Relaxed point defects in CaAl12O19 (P63/mmc)

Each is one defect in a periodic cell, named by the atoms that it adds and removes. Nearby atoms may have rearranged, and its site needn't be the most stable one. Unless it was free, the lattice is the bulk crystal's, which may come from another functional.

One interstitial He atom (Al72Ca6HeO114), relaxed in r2SCAN with the lattice free:
193
Lattice="8.3453 4.8111 -0.0052 -0.0001 9.6223 -0.0105 0.0001 -0.0239 21.9587" pbc="T T T"
Al 2.783 4.802 0.004
Al 5.568 9.61 0.003
Al 8.343 14.421 -0.002
Al 5.571 6.414 0.608
Al 2.786 11.212 0.614
Al 8.339 11.221 0.603
O 2.785 3.305 1.13
O 1.48 5.555 1.124
O 4.085 5.557 1.124
O 7.05 5.559 1.14
O 1.302 10.361 1.136
O 8.341 12.928 1.137
O 0.006 3.206 1.21
O 5.56 3.206 1.21
O 2.783 8.007 1.208
O 5.569 8.127 1.16
O 4.275 10.358 1.154
O 6.854 10.363 1.153
Al 0.005 1.609 2.409
Al 1.385 4 2.401
Al 4.184 4.004 2.401
Al 6.947 4.004 2.407
Al 2.781 6.422 2.4
Al 1.398 8.81 2.402
Al 4.152 8.802 2.387
Al 6.981 8.804 2.387
Al 5.564 11.25 2.383
O 2.783 4.809 3.229
O 0.001 -0.003 3.252
O 1.366 2.42 3.283
O 4.201 2.419 3.28
O 0.002 4.778 3.276
O 5.564 4.778 3.28
O 1.421 7.229 3.28
O 4.146 7.229 3.277
O 6.988 7.233 3.28
O 2.784 9.585 3.274
O 5.565 9.62 3.296
O 6.923 12.042 3.275
Al 2.777 1.607 4.198
Al 0.008 6.418 4.193
Al 5.566 6.406 4.193
Al 5.565 9.622 5.29
Ca 0.009 3.215 5.44
Ca 5.563 3.223 5.439
Ca 2.779 8.018 5.434
O 1.513 0.87 5.502
O 2.782 3.068 5.5
O 1.273 5.679 5.497
O 4.295 5.677 5.497
O 6.832 5.676 5.497
O 0.002 7.878 5.494
O 5.565 7.877 5.463
O 4.052 10.492 5.46
O 7.081 10.488 5.461
Al 0.001 0 5.678
Al 2.783 4.811 5.691
Al 2.791 1.601 6.775
Al 5.565 6.424 6.77
Al 8.34 11.222 6.765
O 0 0.001 7.67
O 1.366 2.421 7.698
O 4.201 2.423 7.693
O 0.005 4.779 7.69
O 2.783 4.813 7.66
O 5.565 4.781 7.694
O 1.42 7.237 7.687
O 4.145 7.236 7.683
O 6.981 7.23 7.69
O 2.782 9.598 7.688
O 5.567 9.623 7.71
O 6.933 12.044 7.685
Al 4.168 8.821 8.548
Al 5.567 11.236 8.547
Al 1.369 3.999 8.574
Al 4.196 3.997 8.574
Al 6.933 3.996 8.574
Al 2.785 6.447 8.566
Al 8.343 6.444 8.571
Al 1.416 8.813 8.566
Al 6.964 8.818 8.55
O 1.288 0.747 9.811
O 5.569 3.207 9.767
O 2.782 3.331 9.796
O 1.496 5.566 9.792
O 4.072 5.564 9.792
O 7.051 5.55 9.805
O 2.783 8.031 9.758
O 8.344 8.017 9.762
O 0.005 8.135 9.805
O 5.563 8.125 9.821
O 4.27 10.373 9.816
O 6.87 10.367 9.816
Al 2.782 1.611 10.324
Al 0.007 6.416 10.334
Al 5.562 6.412 10.334
Al 2.784 4.83 10.947
Al 5.569 9.621 10.946
Al 8.343 4.809 10.954
Al 0.001 3.207 11.584
Al 5.563 3.202 11.584
Al 2.786 8.034 11.569
O 2.78 1.604 12.133
O 1.482 4.087 12.058
O 4.083 4.084 12.058
O 7.057 4.063 12.107
O 2.785 6.326 12.081
O 8.326 6.291 12.086
O 0.01 6.426 12.147
O 5.561 6.419 12.147
O 1.294 8.888 12.104
O 4.274 8.887 12.11
O 6.855 8.876 12.107
O 5.585 11.102 12.086
Al 1.415 0.832 13.339
Al 2.783 3.208 13.313
Al 6.932 5.634 13.33
Al 0.006 7.992 13.338
Al 5.562 7.992 13.336
Al 6.979 10.446 13.324
Al 4.152 10.453 13.327
Al 1.388 5.621 13.357
Al 4.18 5.619 13.357
O 1.353 2.439 14.118
O 4.211 2.438 14.119
O 2.783 4.808 14.171
O 5.576 4.855 14.221
O 1.371 7.211 14.23
O 4.198 7.21 14.231
O 6.924 7.205 14.222
O 5.561 9.627 14.243
O 2.783 9.678 14.233
O 8.337 9.668 14.216
O 6.988 12.016 14.216
O 0.006 0.005 14.252
Al 0.011 3.224 15.142
Al 5.555 3.223 15.142
Al 2.784 8.005 15.151
He 2.781 2.82 15.659
Al 0.002 -0.007 16.192
Al 5.565 9.615 16.175
O 0.052 1.741 16.42
O 7.056 8.74 16.425
O 1.526 8.766 16.449
O 4.043 8.766 16.449
O 5.514 11.363 16.41
O 6.856 13.55 16.42
O 1.198 4.07 16.496
O 4.368 4.068 16.496
Ca 0.013 6.327 16.488
Ca 5.552 6.329 16.487
O 2.785 6.553 16.478
Al 2.783 4.808 16.726
Ca 2.787 10.81 16.784
Al 8.341 7.996 17.737
Al 5.572 12.808 17.732
Al 2.783 7.942 17.775
O 1.436 2.337 18.668
O 2.784 4.779 18.669
O 5.575 4.798 18.706
O 1.356 7.151 18.674
O 4.209 7.153 18.676
O 6.936 7.165 18.66
O 0.012 9.591 18.735
O 2.784 9.577 18.725
O 5.555 9.59 18.744
O 8.337 9.606 18.703
O 4.135 11.96 18.66
O 6.976 11.975 18.655
Al 5.577 7.973 19.548
Al 8.335 12.785 19.541
Al 2.785 3.14 19.573
Al 1.357 5.586 19.586
Al 4.209 5.588 19.586
Al 6.958 5.588 19.555
Al 1.392 10.389 19.594
Al 4.174 10.39 19.597
Al 6.956 10.399 19.551
O 8.338 11.194 20.748
O 0.01 1.47 20.835
O 1.496 4.028 20.803
O 4.073 4.031 20.803
O 2.782 6.265 20.802
O 5.57 6.39 20.753
O 1.299 8.833 20.833
O 4.265 8.834 20.842
O 6.865 8.838 20.835
O 5.559 11.094 20.833
O 2.787 11.189 20.755
O 7.048 13.651 20.821
Al 0.006 3.18 21.36
Al 5.564 3.186 21.36
Al 2.78 7.979 21.358

One Al vacancy (Al71Ca6O114, net moment 1 μB), relaxed in r2SCAN:
191
Lattice="-8.3426 -4.8166 0 8.3426 -4.8166 0 0 0 21.8186" pbc="T T T"
Al 0.001 -9.547 0.07
Al -5.559 -3.233 0.59
Al 0.014 -3.156 0.575
Al 5.565 -3.236 0.594
O 2.742 -6.312 1.119
O -0.01 -6.223 1.074
O -6.929 -4.169 1.08
O 6.942 -4.151 1.099
O -4.048 -4.09 1.126
O 4.053 -4.084 1.123
O -1.504 -3.993 1.08
O 1.504 -4.023 1.102
O 0.003 -1.477 1.134
O -5.494 -6.455 1.169
O 5.504 -6.441 1.168
O -2.701 -6.322 1.159
Al 1.317 -5.602 2.208
Al -1.285 -5.5 2.15
Al -4.17 -5.658 2.335
Al 4.165 -5.651 2.327
Al -2.793 -3.16 2.332
Al 2.774 -3.178 2.335
Al -6.954 -5.545 2.367
Al 6.951 -5.543 2.366
O 1.316 -7.195 3.234
O 4.138 -7.242 3.209
O -2.715 -4.863 3.22
O 5.51 -4.853 3.243
O -0.007 -4.835 3.189
O 2.739 -4.848 3.243
O -1.453 -2.378 3.239
O 1.442 -2.381 3.242
O 4.202 -2.437 3.212
O -5.515 -4.874 3.251
O -0.006 -0.124 3.34
O 0.046 -7.397 3.627
Al -0.007 -3.191 4.133
Al -5.481 -3.313 4.218
Al 5.35 -3.379 4.271
Al 8.326 -4.811 5.137
Al -2.747 -4.872 5.154
Al 2.725 -4.874 5.206
O -2.631 -6.631 5.313
O 2.736 -6.618 5.417
O -6.787 -4.032 5.436
O -4.232 -3.981 5.435
O -1.276 -3.959 5.427
O 1.232 -3.99 5.43
O 6.749 -4.037 5.409
O 4.184 -3.953 5.49
O 0.005 -1.76 5.457
Ca -2.676 -1.704 5.592
Ca 2.606 -1.602 5.578
Ca -0.02 -6.337 5.799
Al -0.003 -3.22 6.737
Al -5.574 -3.236 6.759
Al 5.584 -3.245 6.775
O -4.181 -7.212 7.625
O -1.35 -7.217 7.65
O -4.144 -2.411 7.636
O -1.425 -2.408 7.645
O 1.429 -2.406 7.637
O 1.349 -7.214 7.654
O -5.563 -4.866 7.652
O -0.004 -4.859 7.671
O 5.562 -4.872 7.652
O -2.771 -4.842 7.706
O 2.772 -4.839 7.703
O -0.002 -0.01 7.715
Al -4.176 -5.637 8.529
Al 4.176 -5.645 8.53
Al -2.785 -3.222 8.535
Al 2.795 -3.216 8.521
Al -1.396 -0.825 8.542
Al 1.396 -0.823 8.541
Al 0.003 -8.04 8.56
Al -1.387 -5.634 8.575
Al 1.385 -5.632 8.57
O -0.002 -6.433 9.727
O -2.784 -1.623 9.712
O 2.789 -1.622 9.707
O -2.777 -6.333 9.796
O 2.781 -6.331 9.793
O -7.039 -4.076 9.793
O -4.081 -4.078 9.789
O -1.481 -4.077 9.798
O 1.482 -4.077 9.793
O 4.083 -4.075 9.782
O 7.04 -4.075 9.793
O 0.002 -1.517 9.788
Al -5.559 -3.223 10.332
Al 0.002 -3.222 10.332
Al 5.561 -3.225 10.334
Al -2.784 -4.824 10.93
Al 2.785 -4.822 10.926
Al 0.001 -0.012 10.926
Al 0 -6.427 11.543
Al -2.782 -1.615 11.527
Al 2.784 -1.614 11.524
O -1.299 -0.759 12.047
O 1.302 -0.758 12.046
O 0.001 -8.141 12.05
O -4.078 -5.572 12.058
O -1.486 -5.57 12.062
O 1.486 -5.569 12.057
O 4.08 -5.571 12.054
O -2.783 -3.326 12.06
O 2.785 -3.325 12.055
O -5.56 -3.216 12.128
O 0.001 -3.218 12.128
O 5.561 -3.216 12.129
Al -2.78 -6.438 13.315
Al 2.781 -6.437 13.313
Al -6.943 -4.012 13.31
Al -4.183 -4.009 13.314
Al -1.378 -4.01 13.315
Al 1.381 -4.01 13.313
Al 4.184 -4.01 13.313
Al 6.945 -4.013 13.31
Al 0.001 -1.619 13.31
O 0.001 -0.004 14.147
O -1.417 -7.245 14.183
O 1.419 -7.245 14.182
O -5.563 -4.786 14.18
O -2.781 -4.818 14.179
O 0.001 -4.786 14.184
O 2.782 -4.818 14.171
O 5.565 -4.787 14.179
O -4.201 -2.427 14.187
O -1.36 -2.426 14.183
O 1.362 -2.426 14.183
O 4.202 -2.428 14.188
Al -5.563 -6.42 15.088
Al 0.001 -6.424 15.09
Al 5.565 -6.419 15.088
Ca 2.766 -8.031 16.305
Ca 0.004 -3.18 16.31
Ca 5.574 -3.219 16.304
O 0.001 -7.883 16.378
O -6.834 -5.679 16.376
O -4.302 -5.674 16.367
O -1.27 -5.694 16.371
O 1.274 -5.694 16.373
O 4.305 -5.67 16.368
O 6.836 -5.678 16.376
Al -2.781 -4.809 16.449
O -2.77 -3.058 16.37
O 2.772 -3.06 16.371
Al 2.783 -4.809 16.472
Al 0.001 -9.624 16.551
Al -5.565 -6.407 17.643
Al 0 -6.416 17.644
Al 5.566 -6.405 17.642
O 0.001 -9.614 18.526
O -4.144 -7.222 18.544
O 4.142 -7.221 18.539
O -2.787 -4.8 18.51
O 0 -4.773 18.547
O 2.786 -4.799 18.508
O -1.411 -7.23 18.567
O 1.412 -7.232 18.565
O -5.565 -4.771 18.557
O 5.567 -4.768 18.557
O -1.358 -2.402 18.555
O 1.357 -2.405 18.551
Al -1.408 -8.809 19.447
Al 1.41 -8.811 19.447
Al -2.782 -6.426 19.41
Al 2.782 -6.427 19.411
Al -4.19 -3.98 19.405
Al -1.376 -3.985 19.403
Al 1.376 -3.985 19.406
Al 4.191 -3.982 19.412
Al 0.001 -1.604 19.448
O -2.795 -8.002 20.609
O 2.798 -8.005 20.605
O -1.507 -5.534 20.635
O 1.505 -5.537 20.632
O -2.788 -3.3 20.643
O 2.782 -3.303 20.646
O 0.002 -3.202 20.605
O 0.001 -8.117 20.673
O -7.063 -5.552 20.652
O -4.074 -5.549 20.663
O 4.076 -5.542 20.653
O 7.064 -5.547 20.657
Al -0.001 -6.387 21.14
Al -5.573 -6.397 21.181
Al 5.572 -6.393 21.178
Al -2.79 -4.79 21.765
Al 2.786 -4.796 21.772
